Relaxed structures from a DFT study of a neutral As atom on Si's site in clean Si(001)-2×1, with its top layer of Ge

They can include metastable forms and reference structures, such as a clean host or a free molecule. Learned potentials proposed many of the starting structures, and made any amorphous part.

A slab (AsGe16H32Si207, net moment 1 μB), relaxed in r2SCAN+rVV10 with the first 64 atoms held:
256
Lattice="15.3748 0 0 0 15.3748 0 0 0 32.5" pbc="T T F"
H 1.133 1.922 6
H 2.711 1.922 6
H 4.977 1.922 6
H 6.554 1.922 6
H 8.82 1.922 6
H 10.398 1.922 6
H 12.664 1.922 6
H 14.242 1.922 6
H 1.133 5.766 6
H 2.711 5.766 6
H 4.977 5.766 6
H 6.554 5.766 6
H 8.82 5.766 6
H 10.398 5.766 6
H 12.664 5.766 6
H 14.242 5.766 6
H 1.133 9.609 6
H 2.711 9.609 6
H 4.977 9.609 6
H 6.554 9.609 6
H 8.82 9.609 6
H 10.398 9.609 6
H 12.664 9.609 6
H 14.242 9.609 6
H 1.133 13.453 6
H 2.711 13.453 6
H 4.977 13.453 6
H 6.554 13.453 6
H 8.82 13.453 6
H 10.398 13.453 6
H 12.664 13.453 6
H 14.242 13.453 6
Si 0 1.922 6.968
Si 3.844 1.922 6.968
Si 7.687 1.922 6.968
Si 11.531 1.922 6.968
Si 0 5.766 6.968
Si 3.844 5.766 6.968
Si 7.687 5.766 6.968
Si 11.531 5.766 6.968
Si 0 9.609 6.968
Si 3.844 9.609 6.968
Si 7.687 9.609 6.968
Si 11.531 9.609 6.968
Si 0 13.453 6.968
Si 3.844 13.453 6.968
Si 7.687 13.453 6.968
Si 11.531 13.453 6.968
Si 0 0 8.327
Si 3.844 0 8.327
Si 7.687 0 8.327
Si 11.531 0 8.327
Si 0 3.844 8.327
Si 3.844 3.844 8.327
Si 7.687 3.844 8.327
Si 11.531 3.844 8.327
Si 0 7.687 8.327
Si 3.844 7.687 8.327
Si 7.687 7.687 8.327
Si 11.531 7.687 8.327
Si 0 11.531 8.327
Si 3.844 11.531 8.327
Si 7.687 11.531 8.327
Si 11.531 11.531 8.327
Si 1.922 0 9.683
Si 5.765 0 9.687
Si 9.609 0 9.681
Si 13.453 0 9.687
Si 1.922 3.844 9.682
Si 5.766 3.843 9.687
Si 9.609 3.843 9.681
Si 13.453 3.843 9.687
Si 1.922 7.687 9.682
Si 5.765 7.687 9.687
Si 9.609 7.687 9.681
Si 13.453 7.687 9.687
Si 1.922 11.531 9.682
Si 5.766 11.531 9.687
Si 9.609 11.531 9.681
Si 13.453 11.531 9.687
Si 1.922 1.922 11.039
Si 5.765 1.922 11.048
Si 9.609 1.922 11.038
Si 13.453 1.922 11.048
Si 1.922 5.766 11.038
Si 5.765 5.766 11.047
Si 9.609 5.766 11.037
Si 13.453 5.766 11.047
Si 1.922 9.609 11.038
Si 5.765 9.609 11.047
Si 9.609 9.609 11.037
Si 13.453 9.609 11.047
Si 1.922 13.452 11.039
Si 5.765 13.453 11.048
Si 9.609 13.453 11.038
Si 13.453 13.453 11.048
Si 0.006 1.921 12.402
Si 3.838 1.922 12.403
Si 7.693 1.921 12.401
Si 11.525 1.921 12.401
Si 0.006 5.765 12.401
Si 3.838 5.766 12.401
Si 7.693 5.764 12.4
Si 11.525 5.765 12.4
Si 0.006 9.609 12.401
Si 3.838 9.609 12.401
Si 7.693 9.61 12.4
Si 11.525 9.61 12.4
Si 0.005 13.453 12.402
Si 3.839 13.453 12.403
Si 7.693 13.453 12.401
Si 11.525 13.454 12.401
Si 0.011 0 13.762
Si 3.837 0 13.762
Si 7.699 0 13.761
Si 11.525 0 13.762
Si 0.007 3.844 13.761
Si 3.832 3.845 13.761
Si 7.693 3.843 13.76
Si 11.519 3.844 13.759
Si 0.013 7.687 13.76
Si 3.837 7.688 13.761
Si 7.699 7.687 13.758
Si 11.526 7.688 13.758
Si 0.006 11.53 13.761
Si 3.832 11.53 13.761
Si 7.693 11.531 13.76
Si 11.519 11.532 13.759
Si 1.924 0 15.14
Si 5.769 0 15.1
Si 9.613 0 15.139
Si 13.456 0 15.102
Si 1.919 3.843 15.139
Si 5.763 3.843 15.102
Si 9.605 3.839 15.137
Si 13.448 3.842 15.1
Si 1.925 7.687 15.14
Si 5.77 7.687 15.099
Si 9.613 7.687 15.134
Si 13.456 7.687 15.1
Si 1.919 11.532 15.139
Si 5.763 11.531 15.102
Si 9.605 11.536 15.137
Si 13.448 11.533 15.1
Si 1.921 1.922 16.507
Si 5.764 1.921 16.452
Si 9.608 1.921 16.509
Si 13.452 1.923 16.452
Si 1.923 5.764 16.505
Si 5.764 5.768 16.453
Si 9.61 5.765 16.499
Si 13.457 5.765 16.451
Si 1.923 9.61 16.505
Si 5.764 9.606 16.452
Si 9.61 9.61 16.499
Si 13.457 9.609 16.45
Si 1.921 13.453 16.506
Si 5.763 13.454 16.452
Si 9.608 13.454 16.508
Si 13.452 13.452 16.453
Si 3.87 1.921 17.838
Si 7.656 1.918 17.838
Si 11.559 1.921 17.838
Si 15.345 1.921 17.839
Si 11.557 5.746 17.833
Si 3.872 5.762 17.839
Si 7.665 5.751 17.836
Si 15.349 5.762 17.838
Si 3.872 9.613 17.839
Si 7.665 9.623 17.836
Si 11.557 9.629 17.833
Si 15.348 9.613 17.838
Si 3.87 13.454 17.838
Si 7.656 13.457 17.837
Si 11.559 13.454 17.838
Si 15.345 13.454 17.838
Si 3.866 0 19.197
Si 7.62 0 19.202
Si 11.553 0 19.197
Si 15.308 0 19.198
Si 3.907 3.841 19.199
Si 7.656 3.836 19.201
Si 11.593 3.836 19.209
Si 15.348 3.842 19.198
Si 3.873 7.688 19.19
Si 7.589 7.687 19.175
Si 11.608 7.687 19.157
Si 15.316 7.687 19.19
Si 3.907 11.534 19.199
Si 7.656 11.538 19.201
Si 11.593 11.538 19.209
Si 15.348 11.533 19.198
Si 1.896 0.001 20.465
Si 9.584 0 20.464
Si 1.943 3.843 20.465
Si 9.624 3.829 20.469
Si 1.904 7.688 20.466
As 9.604 7.687 20.474
Si 1.943 11.534 20.465
Si 9.624 11.545 20.468
Si 5.734 0 20.646
Si 13.425 0 20.643
Si 5.787 3.839 20.649
Si 5.787 11.536 20.649
Si 13.48 3.84 20.651
Si 5.734 7.687 20.662
Si 13.442 7.687 20.654
Si 13.479 11.536 20.651
Si 1.918 1.922 21.806
Si 9.598 1.911 21.815
Si 1.923 5.765 21.803
Si 1.923 9.611 21.803
Si 1.918 13.455 21.805
Si 9.598 13.463 21.814
Si 9.603 5.709 21.858
Si 9.604 9.665 21.858
Si 5.763 1.918 22.041
Si 13.45 1.916 22.041
Si 5.763 5.759 22.039
Si 13.462 5.765 22.037
Si 5.763 9.615 22.039
Si 13.462 9.61 22.037
Si 5.763 13.456 22.041
Si 13.449 13.459 22.04
Si 0.074 1.789 23.304
Si 7.759 1.783 23.304
Si 11.446 2.036 23.295
Si 3.763 2.05 23.302
Si 3.764 5.635 23.304
Si 11.467 5.672 23.304
Si 0.084 5.895 23.304
Si 7.752 5.899 23.31
Si 0.084 9.477 23.304
Si 7.753 9.475 23.309
Si 3.764 9.74 23.304
Si 11.467 9.703 23.303
Si 3.763 13.324 23.302
Si 11.445 13.339 23.295
Si 0.075 13.583 23.304
Si 7.76 13.59 23.305
Ge 2.907 0 24.114
Ge 10.584 0.001 24.124
Ge 0.932 3.839 24.116
Ge 8.596 3.839 24.103
Ge 2.911 7.687 24.115
Ge 0.932 11.533 24.116
Ge 8.597 11.534 24.102
Ge 10.589 7.688 24.15
Ge 8.213 -0.001 24.918
Ge 3.311 3.842 24.913
Ge 10.965 3.852 24.854
Ge 0.534 7.686 24.915
Ge 8.211 7.687 24.923
Ge 3.311 11.533 24.913
Ge 10.966 11.524 24.855
Ge 0.53 15.373 24.913

A slab (AsGe16H32Si207, net moment 1 μB), relaxed in r2SCAN+rVV10 with the first 64 atoms held:
256
Lattice="15.3748 0 0 0 15.3748 0 0 0 32.5" pbc="T T F"
H 1.133 1.922 6
H 2.711 1.922 6
H 4.977 1.922 6
H 6.554 1.922 6
H 8.82 1.922 6
H 10.398 1.922 6
H 12.664 1.922 6
H 14.242 1.922 6
H 1.133 5.766 6
H 2.711 5.766 6
H 4.977 5.766 6
H 6.554 5.766 6
H 8.82 5.766 6
H 10.398 5.766 6
H 12.664 5.766 6
H 14.242 5.766 6
H 1.133 9.609 6
H 2.711 9.609 6
H 4.977 9.609 6
H 6.554 9.609 6
H 8.82 9.609 6
H 10.398 9.609 6
H 12.664 9.609 6
H 14.242 9.609 6
H 1.133 13.453 6
H 2.711 13.453 6
H 4.977 13.453 6
H 6.554 13.453 6
H 8.82 13.453 6
H 10.398 13.453 6
H 12.664 13.453 6
H 14.242 13.453 6
Si 0 1.922 6.968
Si 3.844 1.922 6.968
Si 7.687 1.922 6.968
Si 11.531 1.922 6.968
Si 0 5.766 6.968
Si 3.844 5.766 6.968
Si 7.687 5.766 6.968
Si 11.531 5.766 6.968
Si 0 9.609 6.968
Si 3.844 9.609 6.968
Si 7.687 9.609 6.968
Si 11.531 9.609 6.968
Si 0 13.453 6.968
Si 3.844 13.453 6.968
Si 7.687 13.453 6.968
Si 11.531 13.453 6.968
Si 0 0 8.327
Si 3.844 0 8.327
Si 7.687 0 8.327
Si 11.531 0 8.327
Si 0 3.844 8.327
Si 3.844 3.844 8.327
Si 7.687 3.844 8.327
Si 11.531 3.844 8.327
Si 0 7.687 8.327
Si 3.844 7.687 8.327
Si 7.687 7.687 8.327
Si 11.531 7.687 8.327
Si 0 11.531 8.327
Si 3.844 11.531 8.327
Si 7.687 11.531 8.327
Si 11.531 11.531 8.327
Si 1.922 0 9.682
Si 5.765 -0.001 9.687
Si 9.609 -0.001 9.681
Si 13.452 0 9.688
Si 1.922 3.843 9.682
Si 5.766 3.843 9.686
Si 9.609 3.843 9.681
Si 13.453 3.843 9.687
Si 1.922 7.688 9.682
Si 5.765 7.688 9.686
Si 9.609 7.688 9.681
Si 13.453 7.688 9.687
Si 1.922 11.531 9.682
Si 5.766 11.532 9.687
Si 9.609 11.532 9.681
Si 13.453 11.531 9.688
Si 1.922 1.923 11.039
Si 5.764 1.922 11.047
Si 9.61 1.922 11.037
Si 13.453 1.923 11.049
Si 1.921 5.766 11.037
Si 5.764 5.766 11.045
Si 9.611 5.766 11.035
Si 13.454 5.766 11.047
Si 1.922 9.608 11.039
Si 5.764 9.61 11.047
Si 9.61 9.61 11.037
Si 13.453 9.608 11.049
Si 1.921 13.453 11.038
Si 5.765 13.453 11.048
Si 9.61 13.453 11.038
Si 13.453 13.453 11.048
Si 0.006 1.921 12.403
Si 3.839 1.921 12.404
Si 7.693 1.917 12.398
Si 11.524 1.92 12.403
Si 0.006 5.765 12.403
Si 3.838 5.766 12.4
Si 7.694 5.765 12.395
Si 11.525 5.766 12.4
Si 0.006 9.61 12.403
Si 3.839 9.611 12.404
Si 7.693 9.614 12.398
Si 11.524 9.611 12.403
Si 0.006 13.453 12.402
Si 3.837 13.453 12.401
Si 7.693 13.453 12.4
Si 11.526 13.453 12.401
Si 0.012 -0.001 13.762
Si 3.835 -0.001 13.762
Si 11.527 -0.001 13.762
Si 0.007 3.843 13.76
Si 3.827 3.847 13.762
Si 7.694 3.843 13.751
Si 11.524 3.846 13.761
Si 0.012 7.687 13.761
Si 3.832 7.685 13.762
Si 7.7 7.688 13.751
Si 11.53 7.685 13.761
Si 0.007 11.531 13.761
Si 3.83 11.532 13.762
Si 7.694 11.532 13.762
Si 11.521 11.532 13.762
Si 7.7 15.373 13.762
Si 1.916 3.841 15.143
Si 5.768 3.827 15.095
Si 9.601 3.825 15.133
Si 13.452 3.841 15.104
Si 1.923 7.69 15.143
Si 5.775 7.705 15.095
Si 9.608 7.706 15.134
Si 13.458 7.69 15.104
Si 1.917 11.533 15.141
Si 5.762 11.536 15.099
Si 9.607 11.536 15.138
Si 13.451 11.533 15.102
Si 1.924 15.373 15.142
Si 5.768 15.37 15.098
Si 9.614 15.37 15.138
Si 13.457 15.373 15.102
Si 5.713 5.766 16.42
Si 13.455 5.765 16.448
Si 1.918 1.919 16.51
Si 5.756 1.913 16.455
Si 9.617 1.913 16.511
Si 13.455 1.919 16.454
Si 1.917 5.766 16.504
Si 9.661 5.765 16.472
Si 1.919 9.612 16.51
Si 5.758 9.617 16.456
Si 9.618 9.618 16.512
Si 13.456 9.612 16.454
Si 1.92 13.453 16.51
Si 5.763 13.453 16.456
Si 9.611 13.453 16.512
Si 13.454 13.453 16.455
Si 3.866 1.918 17.843
Si 7.658 1.907 17.825
Si 11.566 1.917 17.844
Si 15.345 1.918 17.844
As 7.657 5.766 17.841
Si 15.344 5.766 17.846
Si 3.867 9.616 17.843
Si 7.66 9.621 17.827
Si 11.567 9.617 17.843
Si 15.346 9.61 17.845
Si 3.87 13.453 17.841
Si 7.658 13.454 17.838
Si 11.562 13.452 17.842
Si 15.345 13.454 17.842
Si 3.858 5.765 17.859
Si 11.573 5.764 17.86
Si 3.898 3.836 19.204
Si 7.665 3.79 19.238
Si 11.6 3.835 19.207
Si 15.347 3.842 19.199
Si 3.864 7.696 19.201
Si 7.634 7.74 19.246
Si 11.568 7.696 19.199
Si 15.314 7.689 19.204
Si 3.904 11.535 19.206
Si 7.661 11.536 19.206
Si 11.595 11.535 19.208
Si 15.347 11.533 19.201
Si 3.868 15.372 19.202
Si 7.626 15.371 19.211
Si 11.56 15.371 19.202
Si 15.312 15.373 19.205
Si 1.901 0 20.473
Si 1.935 3.844 20.475
Si 9.642 3.851 20.482
Si 1.9 7.688 20.476
Si 9.614 7.68 20.484
Si 1.939 11.533 20.472
Si 9.629 11.533 20.473
Si 9.593 15.372 20.472
Si 5.788 11.533 20.649
Si 5.738 15.373 20.65
Si 13.429 -0.001 20.652
Si 13.482 3.843 20.656
Si 5.774 3.851 20.658
Si 5.724 7.681 20.66
Si 13.434 7.687 20.655
Si 13.48 11.532 20.653
Si 1.918 1.922 21.81
Si 9.6 1.917 21.809
Si 1.921 5.766 21.81
Si 9.607 5.765 21.824
Si 1.921 9.612 21.81
Si 9.604 9.613 21.81
Si 1.922 13.454 21.81
Si 9.608 13.453 21.813
Si 5.767 1.918 22.042
Si 13.45 1.919 22.043
Si 13.453 5.766 22.045
Si 5.769 9.614 22.041
Si 13.454 9.61 22.043
Si 5.766 13.453 22.043
Si 13.453 13.453 22.045
Si 5.766 5.765 22.055
Si 0.077 1.793 23.304
Si 7.765 1.798 23.303
Si 11.445 2.05 23.297
Si 3.762 2.053 23.299
Si 3.76 5.635 23.307
Si 11.453 5.638 23.309
Si 0.08 5.893 23.305
Si 7.767 5.892 23.313
Si 0.08 9.481 23.304
Si 7.768 9.483 23.303
Si 3.765 9.736 23.299
Si 11.45 9.734 23.298
Si 3.766 13.323 23.302
Si 11.451 13.324 23.305
Si 0.081 13.581 23.305
Si 7.766 13.582 23.304
Ge 2.915 0 24.112
Ge 10.593 -0.001 24.111
Ge 0.931 3.841 24.118
Ge 8.618 3.842 24.125
Ge 2.912 7.688 24.116
Ge 10.596 7.688 24.116
Ge 0.934 11.53 24.118
Ge 8.618 11.533 24.116
Ge 0.541 0 24.909
Ge 8.222 0.001 24.905
Ge 3.308 3.841 24.913
Ge 10.993 3.84 24.909
Ge 0.538 7.687 24.91
Ge 8.224 7.691 24.911
Ge 3.313 11.53 24.908
Ge 10.991 11.527 24.902

A slab (AsGe16H32Si207, net moment 1 μB), relaxed in r2SCAN+rVV10 with the first 64 atoms held:
256
Lattice="15.3748 0 0 0 15.3748 0 0 0 32.5" pbc="T T F"
H 1.133 1.922 6
H 2.711 1.922 6
H 4.977 1.922 6
H 6.554 1.922 6
H 8.82 1.922 6
H 10.398 1.922 6
H 12.664 1.922 6
H 14.242 1.922 6
H 1.133 5.766 6
H 2.711 5.766 6
H 4.977 5.766 6
H 6.554 5.766 6
H 8.82 5.766 6
H 10.398 5.766 6
H 12.664 5.766 6
H 14.242 5.766 6
H 1.133 9.609 6
H 2.711 9.609 6
H 4.977 9.609 6
H 6.554 9.609 6
H 8.82 9.609 6
H 10.398 9.609 6
H 12.664 9.609 6
H 14.242 9.609 6
H 1.133 13.453 6
H 2.711 13.453 6
H 4.977 13.453 6
H 6.554 13.453 6
H 8.82 13.453 6
H 10.398 13.453 6
H 12.664 13.453 6
H 14.242 13.453 6
Si 0 1.922 6.968
Si 3.844 1.922 6.968
Si 7.687 1.922 6.968
Si 11.531 1.922 6.968
Si 0 5.766 6.968
Si 3.844 5.766 6.968
Si 7.687 5.766 6.968
Si 11.531 5.766 6.968
Si 0 9.609 6.968
Si 3.844 9.609 6.968
Si 7.687 9.609 6.968
Si 11.531 9.609 6.968
Si 0 13.453 6.968
Si 3.844 13.453 6.968
Si 7.687 13.453 6.968
Si 11.531 13.453 6.968
Si 0 0 8.327
Si 3.844 0 8.327
Si 7.687 0 8.327
Si 11.531 0 8.327
Si 0 3.844 8.327
Si 3.844 3.844 8.327
Si 7.687 3.844 8.327
Si 11.531 3.844 8.327
Si 0 7.687 8.327
Si 3.844 7.687 8.327
Si 7.687 7.687 8.327
Si 11.531 7.687 8.327
Si 0 11.531 8.327
Si 3.844 11.531 8.327
Si 7.687 11.531 8.327
Si 11.531 11.531 8.327
Si 1.922 0 9.682
Si 5.766 0 9.686
Si 9.609 0 9.681
Si 13.453 0 9.687
Si 1.922 3.841 9.682
Si 5.768 3.838 9.688
Si 9.607 3.838 9.682
Si 13.453 3.841 9.688
Si 1.922 7.687 9.683
Si 5.766 7.688 9.683
Si 9.608 7.687 9.677
Si 13.453 7.687 9.688
Si 1.922 11.534 9.682
Si 5.768 11.537 9.688
Si 9.607 11.537 9.683
Si 13.453 11.534 9.688
Si 1.92 1.921 11.039
Si 9.612 1.919 11.041
Si 13.455 1.92 11.049
Si 1.917 5.764 11.036
Si 5.747 5.769 11.044
Si 9.627 5.769 11.035
Si 13.457 5.764 11.046
Si 1.917 9.61 11.036
Si 5.747 9.606 11.044
Si 9.627 9.605 11.034
Si 13.457 9.61 11.046
Si 1.92 13.454 11.039
Si 9.612 13.455 11.042
Si 13.455 13.454 11.049
Si 5.763 1.919 11.052
Si 5.763 13.456 11.052
Si 0.006 1.92 12.405
Si 3.835 1.919 12.404
Si 7.694 1.918 12.399
Si 11.528 1.919 12.404
Si 7.693 5.712 12.371
Si 0.006 5.763 12.406
Si 3.829 5.757 12.407
Si 11.534 5.757 12.407
Si 0.006 9.612 12.406
Si 3.828 9.618 12.407
Si 11.534 9.618 12.407
Si 7.692 9.663 12.37
Si 0.006 13.454 12.405
Si 3.835 13.457 12.404
Si 7.694 13.456 12.399
Si 11.528 13.456 12.404
Si 3.824 7.688 13.749
Si 11.539 7.688 13.75
Si 0.013 0 13.765
Si 3.835 0 13.767
Si 7.7 0 13.77
Si 11.527 0 13.767
Si 0.007 3.841 13.764
Si 3.826 3.837 13.766
Si 7.694 3.829 13.784
Si 11.525 3.837 13.766
Si 0.013 7.687 13.76
As 7.699 7.687 13.765
Si 0.007 11.533 13.764
Si 3.826 11.538 13.766
Si 7.694 11.545 13.784
Si 11.525 11.538 13.766
Si 1.924 0 15.146
Si 5.767 0 15.105
Si 9.615 0 15.145
Si 13.458 0 15.106
Si 1.915 3.841 15.148
Si 5.754 3.835 15.107
Si 9.615 3.835 15.147
Si 13.454 3.841 15.108
Si 5.715 7.688 15.147
Si 13.461 7.688 15.113
Si 1.915 11.534 15.147
Si 5.754 11.54 15.107
Si 9.615 11.54 15.147
Si 13.453 11.534 15.108
Si 1.922 7.687 15.152
Si 9.669 7.687 15.185
Si 1.921 1.92 16.516
Si 5.766 1.917 16.463
Si 9.61 1.917 16.52
Si 13.455 1.92 16.459
Si 5.772 5.747 16.467
Si 9.604 5.747 16.523
Si 1.921 5.763 16.513
Si 13.456 5.763 16.457
Si 1.92 9.612 16.514
Si 5.772 9.628 16.467
Si 9.604 9.627 16.524
Si 13.455 9.612 16.457
Si 1.921 13.455 16.515
Si 5.765 13.458 16.463
Si 9.61 13.458 16.519
Si 13.454 13.455 16.459
Si 3.871 1.922 17.847
Si 7.659 1.919 17.848
Si 11.563 1.922 17.847
Si 15.346 1.92 17.847
Si 3.868 5.768 17.847
Si 11.566 5.768 17.847
Si 15.346 5.767 17.847
Si 3.868 9.608 17.847
Si 11.566 9.607 17.847
Si 15.346 9.608 17.848
Si 3.871 13.453 17.846
Si 7.659 13.455 17.848
Si 11.563 13.453 17.846
Si 15.346 13.455 17.846
Si 7.659 5.766 17.858
Si 7.659 9.608 17.859
Si 3.871 0 19.205
Si 7.626 -0.001 19.212
Si 11.559 0 19.204
Si 15.313 0 19.209
Si 3.909 3.843 19.207
Si 7.661 3.839 19.208
Si 11.591 3.843 19.207
Si 15.348 3.843 19.202
Si 3.872 7.688 19.206
Si 7.627 7.687 19.218
Si 11.558 7.687 19.206
Si 15.314 7.687 19.209
Si 3.908 11.533 19.207
Si 7.661 11.536 19.208
Si 11.591 11.532 19.207
Si 15.348 11.532 19.202
Si 1.904 0.001 20.474
Si 9.593 0 20.476
Si 1.941 3.846 20.472
Si 9.629 3.844 20.477
Si 1.904 7.688 20.475
Si 9.594 7.687 20.48
Si 1.941 11.53 20.472
Si 9.628 11.531 20.476
Si 5.74 0 20.655
Si 13.429 0 20.653
Si 5.791 3.844 20.656
Si 13.479 3.846 20.652
Si 5.739 7.687 20.659
Si 13.429 7.687 20.654
Si 5.79 11.531 20.656
Si 13.478 11.529 20.652
Si 1.924 1.924 21.809
Si 9.61 1.922 21.812
Si 1.924 5.766 21.81
Si 9.61 5.764 21.814
Si 1.924 9.61 21.811
Si 9.61 9.61 21.815
Si 1.924 13.452 21.808
Si 9.61 13.453 21.812
Si 5.766 1.922 22.045
Si 13.452 1.923 22.041
Si 5.767 5.764 22.048
Si 13.453 5.765 22.044
Si 5.767 9.61 22.047
Si 13.453 9.609 22.044
Si 5.766 13.453 22.046
Si 13.452 13.452 22.042
Si 0.08 1.794 23.299
Si 7.769 1.794 23.304
Si 3.764 2.051 23.304
Si 11.452 2.051 23.303
Si 3.764 5.637 23.305
Si 11.453 5.638 23.306
Si 0.081 5.892 23.302
Si 7.769 5.893 23.307
Si 0.081 9.48 23.303
Si 7.769 9.481 23.306
Si 3.764 9.738 23.305
Si 11.453 9.738 23.305
Si 3.764 13.324 23.304
Si 11.452 13.324 23.304
Si 0.081 13.578 23.299
Si 7.769 13.58 23.304
Ge 2.911 0.001 24.114
Ge 10.6 0.001 24.115
Ge 0.933 3.842 24.116
Ge 8.621 3.843 24.119
Ge 2.911 7.688 24.116
Ge 10.6 7.688 24.117
Ge 0.934 11.529 24.115
Ge 8.621 11.531 24.119
Ge 8.227 -0.001 24.908
Ge 3.307 3.844 24.911
Ge 10.996 3.844 24.91
Ge 0.537 7.686 24.907
Ge 8.226 7.687 24.91
Ge 3.308 11.532 24.911
Ge 10.996 11.532 24.91
Ge 0.537 15.373 24.902
